Relaxed structures: P4/nmm LaOCl(001) on P4/nmm LaOF(001)

1 cell of LaOCl(001) on 1 of LaOF(001), with [010] along [100]; the film is strained by −1.0% and −1.0% in the plane and +1.4% along its normal. The learned potential PET-MAD placed the film on the substrate, for up to three pairs of terminations. DFT then relaxed up to 6 Å on each side of the interface, with the rest of the substrate held and the rest of the film rigid, and the same atoms of each slab alone.

The interface (6 Cl, 8 F, 14 La and 14 O atoms), relaxed in r2SCAN+rVV10:
42
Lattice="4.0587 0 0 0 4.0587 0 0 0 57.6" pbc="T T F"
F 0.025 4.056 7.239
La 4.057 2.022 8.595
O 2.029 2.029 9.75
O 4.058 0.001 9.99
La 2.024 4.058 11.129
F 0 0 12.79
F 2.029 2.029 12.79
La 0 2.029 14.434
O 0 0 15.688
O 2.029 2.029 15.688
La 2.029 0 16.943
F 0 0 18.587
F 2.029 2.029 18.587
La 0 2.029 20.231
O 0 0 21.486
O 2.029 2.029 21.486
La 2.029 0 22.74
F 0 0 24.384
F 2.029 2.029 24.384
La 0.002 2.029 26.031
O 2.032 2.029 27.217
O 0.004 4.058 27.365
La 2.034 4.058 28.546
F 2.056 2.028 29.993
Cl 0.023 0 31.03
La 2.057 2.029 32.468
O 0.028 2.029 33.697
O 2.058 4.058 33.691
La 0.028 4.058 34.929
Cl 2.059 2.029 36.271
Cl 0.029 4.057 38.101
La 2.059 2.028 39.445
O 0.029 2.029 40.676
O 2.059 4.057 40.677
La 0.029 4.058 41.909
Cl 2.059 2.029 43.254
Cl 0.029 4.057 45.083
La 2.062 2.029 46.443
O 0.035 2.028 47.67
O 2.064 4.058 47.672
La 0.032 4.057 48.903
Cl 2.06 2.029 50.331

The strained slab of P4/nmm LaOCl(001) alone (6 Cl, 6 La and 6 O atoms), relaxed in r2SCAN+rVV10:
18
Lattice="4.0587 0 0 0 4.0587 0 0 0 33.6" pbc="T T F"
Cl 0.037 0 7.171
La 2.066 2.029 8.585
O 2.067 0 9.817
O 0.037 2.029 9.817
La 0.037 0 11.049
Cl 2.066 2.029 12.395
Cl 0.036 4.058 14.225
La 2.066 2.028 15.569
O 0.036 2.03 16.8
O 2.066 4.057 16.802
La 0.036 0 18.033
Cl 2.066 2.029 19.378
Cl 0.036 4.058 21.207
La 2.069 2.029 22.567
O 0.042 2.029 23.795
O 2.071 4.058 23.796
La 0.039 4.058 25.027
Cl 2.067 2.029 26.455
